Relaxed structures: amorphous C83Si10N7 at 3.096 g/cm³

A learned potential made each cell by melting and quenching, and DFT then relaxed it at 0 K.

A cell of the glass, at a fixed density (C81N6Si10), relaxed in r2SCAN+rVV10:
97
Lattice="8.9525 0 0 0 8.9525 0 0 0 8.9525" pbc="T T T"
C 5.011 8.554 0.235
N 3.029 5.601 0.612
C 0.891 1.902 0.682
C 3.218 2.618 0.719
C 0.305 6.032 0.698
C 8.726 8.511 0.771
Si 4.719 5.69 1.017
C 7.272 8.808 0.989
C 2.247 1.666 1.156
C 2.811 0.241 1.327
C 5.625 2.425 1.342
C 4.478 0.073 1.605
C 4.222 2.814 1.597
C 7.781 3.638 1.846
Si 2.585 6.51 2.041
C 5.487 1.144 2.146
C 0.183 5.844 2.233
C 0.412 8.347 2.216
C 6.77 0.361 2.341
Si 0.02 2.347 2.341
C 6.376 3.375 2.288
C 5.705 4.722 2.347
C 1.957 8.216 2.26
C 8.023 4.911 2.475
C 6.825 5.654 2.539
C 4.284 6.688 2.494
C 7.101 6.991 2.595
C 2.015 3.989 2.667
C 4.685 8.049 2.806
C 1.455 5.38 2.948
C 8.601 7.115 2.899
C 3.964 2.685 2.962
C 6.248 8.067 3.119
C 7.824 1.066 3.236
C 0.157 0.429 3.273
N 1.126 3.102 3.347
C 5.012 1.795 3.462
C 3.239 3.764 3.583
Si 4.501 5.236 3.676
C 6.213 2.771 3.773
C 2.312 8.513 3.752
C 3.826 8.668 3.943
C 1.116 0.313 4.304
C 7.363 1.996 4.253
C 1.067 5.203 4.367
C 8.694 7.101 4.491
C 4.608 0.831 4.559
C 1.178 3.744 4.644
C 6.513 8.178 4.575
N 5.78 3.764 4.785
C 3.126 7.677 4.822
C 2.663 3.551 4.999
C 3.835 6.344 5.134
C 5.76 0.111 5.2
Si 7.015 5.072 5.217
C 0.624 6.246 5.207
C 7.671 7.664 5.271
C 0.877 0.507 5.703
C 4.04 1.55 5.702
C 7.395 1.711 5.72
C 3.017 2.404 5.863
Si 0.327 3.125 6.078
C 5.644 3.272 6.211
Si 3.175 4.944 6.223
N 2.905 8.229 6.173
C 8.732 1.335 6.304
C 4.676 6.784 6.3
C 6.256 0.784 6.371
N 7.915 4.084 6.387
C 5.13 1.806 6.643
C 7.038 2.93 6.641
C 5.743 5.817 6.554
C 0.735 6.263 6.639
C 1.765 8.89 6.626
C 7.802 7.788 6.729
C 4.96 4.484 6.89
C 3.972 7.775 6.983
N 1.758 5.52 7.202
C 2.655 2.606 7.259
C 8.788 7.077 7.439
C 1.399 3.076 7.49
C 7.059 8.919 7.465
C 8.206 1.068 7.757
C 1.614 0.078 8.041
C 4.875 2.112 8.033
C 7.274 2.349 8.097
C 3.553 2.441 8.324
Si 6.112 5.255 8.264
C 3.974 8.321 8.305
C 0.38 0.671 8.757
C 5.96 2.229 8.839
C 0.856 3.273 8.819
C 2.709 8.741 8.827
Si 7.973 3.886 8.921
Si 1.621 4.97 8.893
C 8.907 7.165 8.946
C 6.404 8.674 8.871

A cell of the glass, at a fixed density (C84N8Si10), relaxed in r2SCAN+rVV10:
102
Lattice="9.0932 0 0 0 9.0932 0 0 0 9.0932" pbc="T T T"
C 5.337 4.401 0.008
Si 0.279 0.996 0.159
C 3.265 5.8 0.236
C 1.824 2.049 0.324
Si 8.411 5.219 0.418
C 3.195 7.237 0.374
C 0.723 2.979 0.522
Si 7.568 7.91 0.579
C 6.683 6.258 0.705
N 4.266 0.101 1.129
C 5.542 2.176 1.093
C 7.61 3.453 1.128
C 0.487 7.601 1.305
C 2.901 5.108 1.376
C 8.826 2.671 1.493
C 5.327 4.475 1.51
C 4.973 1.088 1.738
C 0.421 6.127 1.739
C 3.748 7.8 1.663
C 6.242 3.297 1.869
C 5.976 5.834 1.92
C 8.787 1.249 1.982
C 3.899 4.368 1.972
C 1.694 5.435 2.057
C 6.949 8.483 2.226
C 1.37 8.425 2.336
C 4.885 6.88 2.405
C 2.702 8.247 2.634
C 7.562 0.702 2.765
C 8.604 5.632 2.781
C 0.699 0.511 2.991
C 5.748 7.897 2.998
C 7.186 5.957 3.052
C 5.175 0.987 3.248
C 1.472 4.832 3.226
C 6.167 3.056 3.331
C 7.12 7.439 3.301
C 3.722 4.091 3.373
C 6.509 1.578 3.53
C 1.69 1.47 3.558
N 0.185 4.839 3.617
N 1.359 2.716 3.662
C 4.675 3.077 3.729
C 4.194 1.858 3.827
C 8.519 0.256 3.872
C 2.311 3.86 3.874
Si 4.207 5.892 3.884
C 4.981 8.782 3.9
C 3.365 8.718 3.95
C 2.962 1.127 4.228
C 6.992 3.768 4.362
C 6.931 5.32 4.4
C 7.861 8.077 4.42
Si 8.799 3.226 4.572
N 5.641 5.804 4.823
C 8.449 1.319 4.871
C 6.912 1.493 5.008
C 2.858 6.449 4.974
C 2.946 7.846 5.081
C 2.354 4.047 5.32
C 8.488 7.126 5.33
Si 6.287 8.854 5.348
C 7.953 5.863 5.434
C 6.734 2.875 5.637
C 2.814 1.605 5.702
C 2.393 5.415 5.874
C 2.518 2.938 6.093
C 9.012 0.945 6.177
C 5.562 5.479 6.192
C 0.292 7.57 6.34
C 3.191 8.453 6.317
C 5.509 2.975 6.447
C 8.118 3.086 6.465
C 4.914 4.188 6.528
C 3.294 0.731 6.635
C 0.411 8.856 6.759
N 6.108 8.203 6.892
C 8.466 1.823 7.041
C 1.494 5.468 7.022
Si 7.337 5.502 7.116
N 3.439 7.526 7.226
C 3.806 4.382 7.363
C 0.67 6.613 7.406
Si 5.107 6.801 7.358
C 2.651 3.429 7.54
C 5.246 2.011 7.6
C 7.994 3.845 7.753
C 1.492 4.355 7.805
C 3.844 1.296 7.937
N 0.962 9.049 8.038
N 8.5 6.425 8.149
Si 6.328 0.355 8.166
C 7.87 1.58 8.337
C 4.185 5.223 8.433
C 3.988 7.894 8.44
C 2.789 2.252 8.48
C 0.368 3.993 8.617
C 7.271 2.926 8.743
C 6.224 5.537 8.695
C 4.397 0.131 8.815
C 5.703 2.834 8.807
Si 1.43 7.612 8.817

A cell of the glass, at a fixed density (C81N6Si10), relaxed in r2SCAN+rVV10:
97
Lattice="8.9525 0 0 0 8.9525 0 0 0 8.9525" pbc="T T T"
C 4.117 7.885 0.004
C 5.93 4.604 0.148
C 8.907 6.384 0.38
C 4.894 5.548 0.546
C 2.522 6.003 0.521
C 7.283 4.607 0.803
C 2.574 0.825 0.866
C 6.408 7.282 0.885
Si 4.364 0.529 1.046
C 2.365 3.19 0.95
C 1.045 4.013 0.989
C 3.662 5.189 1.023
C 2.994 7.403 0.956
C 1.874 8.439 0.962
C 1.157 5.682 1.116
C 5.187 2.224 1.167
C 7.561 6.122 1.159
Si 6.962 2.085 1.325
Si 8.058 8.278 1.269
C 3.481 3.893 1.522
N 2.004 1.933 1.588
C 7.616 3.706 1.924
C 4.591 3.253 2.017
N 7.628 0.794 2.098
C 0.124 3.65 2.114
C 0.863 8.179 2.059
C 5.734 7.595 2.254
C 3.369 7.44 2.4
C 1.14 6.572 2.49
C 7.728 6.592 2.559
C 4.508 8.411 2.608
C 5.381 3.932 2.952
C 6.75 3.865 3.044
C 2.47 6.767 3.166
C 6.545 7.076 3.186
C 0.711 0.26 3.285
C 8.311 0.919 3.256
C 0.636 3.942 3.327
Si 1.978 1.838 3.393
C 8.882 6.292 3.409
N 1.938 3.625 3.59
C 4.503 0.386 3.82
N 3.696 1.55 3.913
N 4.749 4.664 3.924
C 8.767 4.879 4.111
C 7.362 4.129 4.318
Si 3.093 4.581 4.443
C 7.912 1.437 4.479
C 2.646 6.308 4.529
C 6.336 6.994 4.581
C 8.936 7.253 4.575
C 0.621 8.587 4.66
C 5.254 0.279 4.994
C 7.699 2.8 4.958
Si 5.989 5.253 4.995
C 3.996 2.205 5.148
C 1.944 8.456 5.35
C 5.863 8.003 5.428
C 0.151 5.183 5.453
C 8.581 0.625 5.55
C 2.618 7.221 5.552
C 0.105 6.517 5.719
C 4.874 1.405 5.806
C 1.649 1.863 5.935
C 3.387 3.501 5.871
C 8.47 2.925 6.046
C 2.248 0.561 6.156
C 0.247 1.72 6.402
C 8.908 4.238 6.505
C 5.346 5.171 6.686
C 2.25 3 6.758
C 3.116 6.939 6.841
C 6.199 7.753 6.795
C 5.305 1.898 7.045
C 4.194 4.227 6.98
Si 7.444 0.122 7.069
C 0.233 6.915 7.06
C 1.24 4.045 7.345
C 2.864 0.309 7.369
C 6.578 1.692 7.452
C 7.905 4.852 7.522
C 5.795 6.507 7.486
C 6.433 5.163 7.666
Si 2.725 5.343 7.655
C 3.407 8.024 7.667
C 4.521 2.97 7.815
C 8.665 6.039 7.952
C 2.997 2.629 8.178
Si 0.584 1.652 8.264
C 2.487 1.271 8.399
Si 0.824 7.911 8.445
C 6.961 2.622 8.512
N 8.51 0.19 8.557
C 7.975 3.854 8.585
C 0.473 3.503 8.658
C 5.542 3.162 8.89
C 5.252 6.868 8.89

A cell of the glass, at a fixed density (C85N8Si10), relaxed in r2SCAN+rVV10:
103
Lattice="9.119 0 0 0 9.119 0 0 0 9.119" pbc="T T T"
C 7.8 0.159 0.044
C 4.459 2.61 0.131
C 0.516 6.004 0.549
C 7.356 6.855 0.513
Si 5.371 0.888 0.552
C 7.883 1.565 0.561
C 3.636 6.672 0.607
C 1.007 7.485 0.644
C 0.308 1.728 0.768
C 6.179 6.246 0.903
C 0.944 3.095 1.046
C 3.674 3.576 1.055
C 6.386 4.773 1.142
C 4.982 7.043 1.099
C 2.485 7.493 1.117
C 7.771 8.163 1.116
C 7.772 3.994 1.239
C 5.223 8.457 1.629
C 6.856 1.658 1.708
C 0.112 8.278 1.695
C 0.649 0.7 1.779
C 2.347 3.036 1.766
C 2.104 0.585 1.873
C 0.047 3.964 1.929
C 0.387 5.432 1.942
C 2.834 8.522 1.931
C 2.868 1.667 2.145
C 6.645 8.404 2.245
C 6.954 3.055 2.259
C 4.386 4.042 2.265
C 5.811 4.165 2.452
C 7.043 0.617 2.73
C 4.125 8.773 2.657
C 3.992 1.211 2.963
C 0.405 1.529 3.037
C 2.257 3.848 3.047
C 0.386 7.673 3.049
C 0.404 6.184 3.076
C 0.058 3.058 3.185
C 3.493 4.341 3.282
C 6.521 7.293 3.27
C 7.731 3.131 3.632
C 4.19 7.753 3.73
N 4.619 1.93 3.815
C 6.162 4.755 3.843
C 5.25 6.879 3.787
C 7.307 0.805 4.05
C 1.09 3.844 4.026
C 0.901 8.487 4.048
C 0.874 0.853 4.141
C 7.371 4.415 4.277
C 0.533 5.367 4.361
C 3.084 7.327 4.482
C 7.25 7.427 4.451
C 7.421 2.068 4.605
C 3.822 4.934 4.568
C 5.219 5.597 4.627
C 2.891 6.043 4.805
C 1.746 7.8 5.02
C 7.096 8.839 5.008
C 8.28 5.188 5.206
C 1.354 1.576 5.252
Si 5.369 1.734 5.311
C 1.504 6.147 5.256
C 1.408 3.127 5.355
C 7.759 6.589 5.422
N 5.739 0.051 5.613
C 6.985 2.405 5.945
Si 3.282 3.724 5.939
C 7.994 8.765 6.152
N 4.129 2.303 6.328
C 1.899 8.574 6.283
C 1.769 0.823 6.364
C 0.479 3.471 6.493
C 8.183 7.425 6.501
C 8.723 4.556 6.553
Si 5.272 5.614 6.629
C 8.347 0.674 6.96
C 7.622 1.888 7.078
Si 1.248 6.019 7.093
N 4.967 7.15 7.215
Si 5.688 8.673 7.245
N 3.733 4.826 7.268
C 1.965 7.762 7.479
N 6.427 4.752 7.556
C 1.904 1.617 7.673
C 0.91 2.756 7.711
C 8.892 7.01 7.682
Si 3.667 1.75 7.865
C 7.866 4.851 7.89
N 4.255 0.188 8.148
Si 3.624 7.701 8.132
C 9.027 0.22 8.19
C 0.702 8.029 8.312
C 0.719 1.397 8.514
C 7.483 2.484 8.49
N 6.525 0.143 8.57
C 8.307 6.145 8.741
Si 5.945 3.58 8.752
C 0.729 3.721 8.833
C 1.376 5.096 8.753
C 8.247 3.743 8.851
Si 3.2 5.016 8.964

A cell of the glass, at a fixed density (C81N6Si10), relaxed in r2SCAN+rVV10:
97
Lattice="8.9525 0 0 0 8.9525 0 0 0 8.9525" pbc="T T T"
Si 7.312 6.888 0.117
C 1.496 7.186 0.063
C 8.535 2.509 0.193
C 2.364 8.319 0.213
C 3.706 5.555 0.302
C 4.207 6.89 0.299
C 0.938 1.921 0.49
C 0.623 5.115 0.781
C 1.871 3.061 0.918
C 1.051 6.399 1.092
C 5.776 3.031 1.414
C 4.408 3.454 1.399
C 4.242 4.825 1.371
C 4.929 0.647 1.457
C 5.921 1.626 1.473
C 6.924 3.912 1.452
C 6.72 5.41 1.457
C 4.924 7.087 1.473
C 2.516 8.923 1.544
C 3.546 1.046 1.621
C 3.23 2.543 1.556
C 8.252 3.168 1.568
C 7.189 0.936 1.688
C 0.802 4.001 1.71
C 5.443 8.343 1.831
C 5.286 5.691 1.938
C 7.805 7.531 1.907
Si 0.741 0.853 2.031
N 7.528 6.196 2.442
C 6.824 8.553 2.355
C 8.117 1.844 2.452
C 1.205 7.015 2.463
C 2.415 7.969 2.634
C 0.107 8.092 2.568
C 3.483 1.762 2.971
C 1.349 4.494 3.016
C 2.639 5.33 3.27
C 1.189 5.885 3.467
Si 5.546 5.066 3.652
C 2.522 0.999 3.803
C 7.01 6.116 3.827
N 5.963 3.393 3.941
C 2.597 8.534 3.862
C 7.064 8.545 3.949
C 1.259 1.543 4.015
Si 5.064 1.825 4.02
C 7.764 1.824 3.984
C 8.687 8.491 4.097
Si 1.49 3.264 4.32
C 7.233 3.179 4.368
C 6.64 0.897 4.514
C 8.95 1.039 4.645
C 3.161 5.372 4.567
C 8.05 5.498 4.592
C 6.583 7.339 4.575
C 0.453 6.093 4.787
C 8.042 4.178 4.872
N 4.447 5.502 4.875
C 0.549 7.574 5.084
C 2.059 7.993 5.081
N 4.257 1.681 5.513
C 2.781 3.536 5.59
C 0.284 3.797 5.576
C 2.477 5.03 5.835
C 4.073 3 5.887
C 0.968 5.156 5.923
C 6.25 7.304 5.939
C 3.024 7.978 6.033
C 6.937 0.89 6.127
C 8.542 1.309 6.208
C 4.741 5.264 6.334
C 4.992 3.769 6.546
C 5.965 6.024 6.631
C 0.161 2.756 6.667
Si 0.013 7.729 6.823
C 6.603 8.418 6.752
Si 4.207 0.489 6.902
C 3.318 5.604 6.938
Si 2.026 2.728 7.057
C 6.139 3.158 7.132
C 7.034 5.394 7.228
C 2.9 7.082 7.179
C 6.169 1.66 7.277
C 0.619 5.623 7.348
C 8.936 0.442 7.383
N 2.854 1.364 7.497
C 8.192 6.223 7.495
C 7.155 3.999 7.588
C 1.451 6.854 7.636
C 8.535 3.455 7.97
N 6.691 8.291 8.13
C 3.068 4.933 8.244
Si 1.522 0.703 8.267
C 3.624 7.845 8.326
C 0.669 4.56 8.363
C 2.095 3.875 8.488
Si 7.438 0.974 8.637

A cell of the glass, at a fixed density (C85N8Si10), relaxed in r2SCAN+rVV10:
103
Lattice="9.119 0 0 0 9.119 0 0 0 9.119" pbc="T T T"
C 2.304 7.397 0.235
N 8.201 1.557 0.311
Si 7.466 3.072 0.26
C 8.294 6.584 0.309
C 3.098 6.343 0.459
Si 4.67 8.149 0.502
Si 0.696 1.214 0.613
Si 4.775 1.627 0.584
Si 2.068 3.571 0.597
N 6.115 0.053 0.916
C 5.905 5.875 1.014
C 0.486 8.617 1.134
C 4.762 4.896 1.342
C 8.874 4.914 1.527
C 1.661 7.791 1.461
N 1.438 2.321 1.584
C 3.48 5.692 1.727
C 7.895 3.89 1.843
C 8.083 6.391 1.85
C 2.376 4.644 2.052
C 6.66 6.407 2.151
C 6.338 0.171 2.291
C 4.193 8.252 2.334
C 4.43 1.772 2.356
C 0.964 5.144 2.431
C 1.168 6.65 2.521
C 8.921 8.664 2.501
C 4.982 4.215 2.632
C 2.679 8.264 2.583
C 7.572 0.144 2.849
C 4.918 0.392 2.835
C 5.344 2.842 2.834
C 8.918 7.135 2.849
Si 2.547 2.226 2.946
C 7.557 3.676 3.18
C 3.654 6.179 3.189
C 2.158 0.282 3.349
C 2.869 4.011 3.379
C 6.151 6.787 3.375
C 0.759 0.28 3.469
C 6.499 2.746 3.529
C 2.289 6.967 3.454
C 4.684 7.218 3.461
C 4.117 4.794 3.748
C 0.611 4.546 3.801
C 7.776 0.828 4.048
C 8.523 4.035 4.19
C 4.524 0.314 4.27
C 3.134 0.825 4.315
C 9.083 1.025 4.343
C 8.496 6.999 4.261
C 1.803 4.082 4.538
C 7.072 7.004 4.472
C 6.757 1.706 4.552
C 1.649 2.567 4.63
C 1.814 7.292 4.824
C 4.326 8.014 4.794
C 5.537 1.036 5.065
C 2.796 1.825 5.187
C 0.426 2.075 5.233
C 4.415 4.711 5.238
C 0.373 7.265 5.233
C 8.473 3.281 5.504
C 2.892 7.8 5.5
C 6.643 7.552 5.686
C 7.25 2.43 5.84
C 5.674 4.357 5.914
C 2.076 4.624 5.933
C 5.235 8.028 6.007
C 4.989 1.831 6.186
C 5.929 3.015 6.183
C 3.449 4.821 6.194
C 5.677 0.391 6.393
C 3.555 2.013 6.35
C 8.979 7.761 6.505
C 7.604 8.136 6.487
N 7.738 1.477 6.822
C 9.024 3.782 6.92
C 6.129 5.329 6.897
C 3.032 7.66 6.926
Si 0.247 1.934 7.031
C 1.181 4.47 6.968
C 4.388 7.322 6.99
C 7 0.278 7.113
C 3.895 5.067 7.602
C 4.981 6.144 7.6
C 0.57 7.857 7.748
C 7.092 5.212 7.832
Si 3.008 1.472 7.916
C 1.94 7.623 7.946
N 1.342 1.333 8.138
C 8.207 4.321 8.125
C 1.439 4.845 8.397
C 2.812 5.433 8.506
Si 4.644 3.921 8.817
Si 7.408 0.139 8.914
N 3.954 0.385 8.852
C 6.94 6.132 8.93
C 5.594 6.755 8.879
N 5.866 2.733 8.964
N 3.423 2.759 9.047
C 8.813 7.982 9.041
C 0.012 5.221 9.098
